Relaxed structures: Fm-3m Mg2Ge(111) on Fm-3m BaO(100)

7 cells of Mg2Ge(111) on 8 of BaO(100), with [1-21] along [011]; the film is strained by +0.4% and −0.6% in the plane and +0.2% along its normal. The learned potential PET-MAD placed the film on the substrate, for up to three pairs of terminations. DFT then relaxed up to 6 Å on each side of the interface, with the rest of the substrate held and the rest of the film rigid, and the same atoms of each slab alone.

The strained slab of Fm-3m Mg2Ge(111) alone (49 Ge and 98 Mg atoms), relaxed in r2SCAN+rVV10:
147
Lattice="-7.8013 0 0 -3.9007 -15.6027 0 0 0 38.4" pbc="T T F"
Mg -9.525 -15.043 7.442
Mg -5.625 -12.814 7.442
Mg -9.525 -10.585 7.442
Mg -5.625 -8.356 7.442
Mg -1.724 -6.127 7.442
Mg -5.625 -3.898 7.442
Mg -1.724 -1.669 7.442
Ge -4.324 -15.043 8.13
Ge -8.225 -12.814 8.13
Ge -4.324 -10.585 8.13
Ge -8.225 -8.356 8.13
Ge -4.324 -6.127 8.13
Ge -8.225 -3.898 8.13
Ge -4.324 -1.669 8.13
Mg -6.927 -15.043 9.126
Mg -10.828 -12.814 9.126
Mg -6.927 -10.585 9.126
Mg -3.027 -8.356 9.126
Mg -6.928 -6.127 9.126
Mg -3.027 -3.898 9.126
Mg -6.927 -1.669 9.126
Mg -4.331 -15.042 10.932
Mg -8.231 -12.813 10.932
Mg -4.331 -10.584 10.932
Mg -8.231 -8.355 10.932
Mg -4.331 -6.126 10.932
Mg -8.231 -3.897 10.932
Mg -4.331 -1.668 10.932
Ge -6.93 -15.041 11.866
Ge -10.831 -12.812 11.866
Ge -6.93 -10.584 11.866
Ge -3.03 -8.354 11.866
Ge -6.93 -6.126 11.866
Ge -3.03 -3.897 11.866
Ge -6.93 -1.668 11.866
Mg -9.529 -15.041 12.781
Mg -5.629 -12.812 12.781
Mg -9.53 -10.583 12.781
Mg -5.629 -8.354 12.781
Mg -1.728 -6.125 12.781
Mg -5.629 -3.896 12.781
Mg -1.728 -1.667 12.781
Mg -6.929 -15.041 14.615
Mg -10.83 -12.812 14.615
Mg -6.929 -10.583 14.615
Mg -3.028 -8.354 14.615
Mg -6.929 -6.125 14.615
Mg -3.028 -3.896 14.615
Mg -6.929 -1.667 14.615
Ge -9.529 -15.041 15.532
Ge -5.629 -12.812 15.532
Ge -9.53 -10.583 15.532
Ge -5.629 -8.354 15.532
Ge -1.728 -6.125 15.532
Ge -5.629 -3.896 15.532
Ge -1.728 -1.667 15.532
Mg -4.329 -15.041 16.449
Mg -8.229 -12.812 16.449
Mg -4.329 -10.583 16.449
Mg -8.229 -8.354 16.449
Mg -4.329 -6.125 16.449
Mg -8.229 -3.896 16.449
Mg -4.329 -1.667 16.449
Mg -9.529 -15.041 18.283
Mg -5.629 -12.812 18.283
Mg -9.53 -10.583 18.283
Mg -5.629 -8.354 18.283
Mg -1.728 -6.125 18.283
Mg -5.629 -3.896 18.283
Mg -1.728 -1.667 18.283
Ge -4.329 -15.041 19.2
Ge -8.229 -12.812 19.2
Ge -4.329 -10.583 19.2
Ge -8.229 -8.354 19.2
Ge -4.329 -6.125 19.2
Ge -8.229 -3.896 19.2
Ge -4.329 -1.667 19.2
Mg -6.929 -15.041 20.117
Mg -10.83 -12.812 20.117
Mg -6.929 -10.583 20.117
Mg -3.028 -8.354 20.117
Mg -6.929 -6.125 20.117
Mg -3.028 -3.896 20.117
Mg -6.929 -1.667 20.117
Mg -4.329 -15.041 21.952
Mg -8.229 -12.812 21.952
Mg -4.329 -10.583 21.952
Mg -8.229 -8.354 21.952
Mg -4.329 -6.125 21.952
Mg -8.229 -3.896 21.952
Mg -4.329 -1.667 21.952
Ge -6.929 -15.041 22.869
Ge -10.83 -12.812 22.869
Ge -6.929 -10.583 22.869
Ge -3.028 -8.354 22.869
Ge -6.929 -6.125 22.869
Ge -3.028 -3.896 22.869
Ge -6.929 -1.667 22.869
Mg -9.529 -15.041 23.786
Mg -5.629 -12.812 23.786
Mg -9.53 -10.583 23.786
Mg -5.629 -8.354 23.786
Mg -1.728 -6.125 23.786
Mg -5.629 -3.896 23.786
Mg -1.728 -1.667 23.786
Mg -6.929 -15.041 25.62
Mg -10.83 -12.812 25.62
Mg -6.929 -10.583 25.62
Mg -3.028 -8.354 25.62
Mg -6.929 -6.125 25.62
Mg -3.028 -3.896 25.62
Mg -6.929 -1.667 25.62
Ge -9.527 -15.041 26.519
Ge -5.627 -12.812 26.519
Ge -9.527 -10.584 26.519
Ge -5.627 -8.355 26.519
Ge -1.726 -6.126 26.519
Ge -5.627 -3.897 26.519
Ge -1.726 -1.668 26.519
Mg -4.324 -15.042 27.461
Mg -8.225 -12.813 27.461
Mg -4.324 -10.584 27.461
Mg -8.225 -8.355 27.461
Mg -4.324 -6.126 27.461
Mg -8.225 -3.897 27.461
Mg -4.324 -1.668 27.461
Mg -9.53 -15.042 29.259
Mg -5.63 -12.813 29.259
Mg -9.53 -10.584 29.259
Mg -5.63 -8.355 29.259
Mg -1.729 -6.126 29.259
Mg -5.63 -3.897 29.259
Mg -1.729 -1.668 29.259
Ge -4.332 -15.043 30.259
Ge -8.233 -12.814 30.259
Ge -4.332 -10.585 30.259
Ge -8.233 -8.356 30.259
Ge -4.332 -6.127 30.259
Ge -8.233 -3.898 30.259
Ge -4.332 -1.669 30.259
Mg -6.93 -15.041 30.961
Mg -10.831 -12.812 30.961
Mg -6.93 -10.583 30.961
Mg -3.029 -8.354 30.961
Mg -6.93 -6.125 30.961
Mg -3.029 -3.897 30.961
Mg -6.93 -1.667 30.961
